Relaxed structures from a DFT study of these cases:
- Hf (P63/mmc)
- pseudomorphic Hf on Ta(100)

They can include metastable forms and reference structures, such as a clean host or a free molecule. Learned potentials proposed many of the starting structures, and made any amorphous part.

Whole layers (HfTa10, net moment 0.1 μB), relaxed in r2SCAN+rVV10 with the first 2 atoms held:
11
Lattice="3.2942 0 0 0 3.2942 0 0 0 36.8" pbc="T T F"
Ta 0 0 2
Ta 1.647 1.647 3.647
Ta 0 0 5.256
Ta 1.647 1.647 6.947
Ta 0 0 8.59
Ta 1.647 1.647 10.232
Ta 0 0 11.889
Ta 1.647 1.647 13.543
Ta 0 0 15.203
Ta 1.647 1.647 16.828
Hf 0 0 18.517

Whole layers (HfTa10), relaxed in PBEsol with the first 2 atoms held:
11
Lattice="3.2815 0 0 0 3.2815 0 0 0 36.6579" pbc="T T F"
Ta 0 0 1.992
Ta 1.641 1.641 3.633
Ta 0 0 5.233
Ta 1.641 1.641 6.917
Ta 0 0 8.546
Ta 1.641 1.641 10.183
Ta 0 0 11.832
Ta 1.641 1.641 13.472
Ta 0 0 15.131
Ta 1.641 1.641 16.745
Hf 0 0 18.416

Whole layers (HfTa10), relaxed in rev-vdW-DF2 with the first 2 atoms held:
11
Lattice="3.3005 0 0 0 3.3005 0 0 0 36.8703" pbc="T T F"
Ta 0 0 2.004
Ta 1.65 1.65 3.654
Ta 0 0 5.266
Ta 1.65 1.65 6.959
Ta 0 0 8.597
Ta 1.65 1.65 10.244
Ta 0 0 11.903
Ta 1.65 1.65 13.553
Ta 0 0 15.221
Ta 1.65 1.65 16.846
Hf 0 0 18.529

Whole layers (HfTa10), relaxed in RPBE with the first 2 atoms held:
11
Lattice="3.3392 0 0 0 3.3392 0 0 0 37.3027" pbc="T T F"
Ta 0 0 2.027
Ta 1.67 1.67 3.697
Ta 0 0 5.329
Ta 1.67 1.67 7.04
Ta 0 0 8.702
Ta 1.67 1.67 10.369
Ta 0 0 12.048
Ta 1.67 1.67 13.721
Ta 0 0 15.405
Ta 1.67 1.67 17.052
Hf 0 0 18.759

Whole layers (Hf2Ta10, net moment 0.5 μB), relaxed in r2SCAN+rVV10 with the first 2 atoms held:
12
Lattice="3.2942 0 0 0 3.2942 0 0 0 36.8" pbc="T T F"
Ta 0 0 2
Ta 1.647 1.647 3.647
Ta 0 0 5.257
Ta 1.647 1.647 6.945
Ta 0 0 8.59
Ta 1.647 1.647 10.234
Ta 0 0 11.88
Ta 1.647 1.647 13.549
Ta 0 0 15.193
Ta 1.647 1.647 16.764
Hf 0 0 18.655
Hf 1.647 1.647 20.558

Whole layers (Hf2Ta10, net moment 0.2 μB), relaxed in PBEsol with the first 2 atoms held:
12
Lattice="3.2815 0 0 0 3.2815 0 0 0 36.6579" pbc="T T F"
Ta 0 0 1.992
Ta 1.641 1.641 3.633
Ta 0 0 5.236
Ta 1.641 1.641 6.917
Ta 0 0 8.548
Ta 1.641 1.641 10.188
Ta 0 0 11.827
Ta 1.641 1.641 13.483
Ta 0 0 15.123
Ta 1.641 1.641 16.694
Hf 0 0 18.55
Hf 1.641 1.641 20.409

Whole layers (Hf2Ta10, net moment 0.1 μB), relaxed in rev-vdW-DF2 with the first 2 atoms held:
12
Lattice="3.3005 0 0 0 3.3005 0 0 0 36.8703" pbc="T T F"
Ta 0 0 2.004
Ta 1.65 1.65 3.654
Ta 0 0 5.269
Ta 1.65 1.65 6.959
Ta 0 0 8.599
Ta 1.65 1.65 10.249
Ta 0 0 11.897
Ta 1.65 1.65 13.562
Ta 0 0 15.213
Ta 1.65 1.65 16.792
Hf 0 0 18.664
Hf 1.65 1.65 20.537

Whole layers (Hf2Ta10, net moment 0.3 μB), relaxed in RPBE with the first 2 atoms held:
12
Lattice="3.3392 0 0 0 3.3392 0 0 0 37.3027" pbc="T T F"
Ta 0 0 2.027
Ta 1.67 1.67 3.697
Ta 0 0 5.33
Ta 1.67 1.67 7.038
Ta 0 0 8.703
Ta 1.67 1.67 10.371
Ta 0 0 12.039
Ta 1.67 1.67 13.727
Ta 0 0 15.396
Ta 1.67 1.67 16.985
Hf 0 0 18.913
Hf 1.67 1.67 20.837

Whole layers (Hf3Ta10, net moment 0.4 μB), relaxed in r2SCAN+rVV10 with the first 2 atoms held:
13
Lattice="3.2942 0 0 0 3.2942 0 0 0 36.8" pbc="T T F"
Ta 0 0 2
Ta 1.647 1.647 3.647
Ta 0 0 5.257
Ta 1.647 1.647 6.945
Ta 0 0 8.59
Ta 1.647 1.647 10.235
Ta 0 0 11.886
Ta 1.647 1.647 13.546
Ta 0 0 15.196
Ta 1.647 1.647 16.782
Hf 0 0 18.611
Hf 1.647 1.647 20.763
Hf 0 0 22.671

Whole layers (Hf3Ta10, net moment 0.2 μB), relaxed in PBEsol with the first 2 atoms held:
13
Lattice="3.2815 0 0 0 3.2815 0 0 0 36.6579" pbc="T T F"
Ta 0 0 1.992
Ta 1.641 1.641 3.633
Ta 0 0 5.235
Ta 1.641 1.641 6.917
Ta 0 0 8.547
Ta 1.641 1.641 10.187
Ta 0 0 11.83
Ta 1.641 1.641 13.477
Ta 0 0 15.126
Ta 1.641 1.641 16.703
Hf 0 0 18.509
Hf 1.641 1.641 20.617
Hf 0 0 22.483

Whole layers (Hf3Ta10, net moment 0.2 μB), relaxed in rev-vdW-DF2 with the first 2 atoms held:
13
Lattice="3.3005 0 0 0 3.3005 0 0 0 36.8703" pbc="T T F"
Ta 0 0 2.004
Ta 1.65 1.65 3.654
Ta 0 0 5.268
Ta 1.65 1.65 6.959
Ta 0 0 8.598
Ta 1.65 1.65 10.248
Ta 0 0 11.9
Ta 1.65 1.65 13.556
Ta 0 0 15.216
Ta 1.65 1.65 16.803
Hf 0 0 18.62
Hf 1.65 1.65 20.749
Hf 0 0 22.626

Whole layers (Hf3Ta10, net moment 0.3 μB), relaxed in RPBE with the first 2 atoms held:
13
Lattice="3.3392 0 0 0 3.3392 0 0 0 37.3027" pbc="T T F"
Ta 0 0 2.027
Ta 1.67 1.67 3.697
Ta 0 0 5.33
Ta 1.67 1.67 7.039
Ta 0 0 8.703
Ta 1.67 1.67 10.371
Ta 0 0 12.044
Ta 1.67 1.67 13.724
Ta 0 0 15.399
Ta 1.67 1.67 17.007
Hf 0 0 18.865
Hf 1.67 1.67 21.074
Hf 0 0 22.998

Whole layers (HfTa10, net moment 0.1 μB), relaxed in r2SCAN+rVV10 with the first 2 atoms held:
11
Lattice="3.2942 0 0 0 3.2942 0 0 0 36.8" pbc="T T F"
Ta 0 0 2
Ta 1.647 1.647 3.647
Ta 0 0 5.257
Ta 1.647 1.647 6.949
Ta 0 0 8.587
Ta 1.647 1.647 10.222
Ta 0 0 11.894
Ta 1.647 1.647 13.533
Ta 0 0 15.141
Hf 1.647 1.647 16.962
Ta 0 0 18.662

Whole layers (HfTa10), relaxed in PBEsol with the first 2 atoms held:
11
Lattice="3.2815 0 0 0 3.2815 0 0 0 36.6579" pbc="T T F"
Ta 0 0 1.992
Ta 1.641 1.641 3.633
Ta 0 0 5.233
Ta 1.641 1.641 6.92
Ta 0 0 8.546
Ta 1.641 1.641 10.175
Ta 0 0 11.838
Ta 1.641 1.641 13.467
Ta 0 0 15.086
Hf 1.641 1.641 16.875
Ta 0 0 18.531

Whole layers (HfTa10), relaxed in rev-vdW-DF2 with the first 2 atoms held:
11
Lattice="3.3005 0 0 0 3.3005 0 0 0 36.8703" pbc="T T F"
Ta 0 0 2.004
Ta 1.65 1.65 3.654
Ta 0 0 5.266
Ta 1.65 1.65 6.962
Ta 0 0 8.597
Ta 1.65 1.65 10.236
Ta 0 0 11.909
Ta 1.65 1.65 13.549
Ta 0 0 15.172
Hf 1.65 1.65 16.982
Ta 0 0 18.658

Whole layers (HfTa10), relaxed in RPBE with the first 2 atoms held:
11
Lattice="3.3392 0 0 0 3.3392 0 0 0 37.3027" pbc="T T F"
Ta 0 0 2.027
Ta 1.67 1.67 3.697
Ta 0 0 5.33
Ta 1.67 1.67 7.043
Ta 0 0 8.701
Ta 1.67 1.67 10.359
Ta 0 0 12.054
Ta 1.67 1.67 13.714
Ta 0 0 15.343
Hf 1.67 1.67 17.203
Ta 0 0 18.917
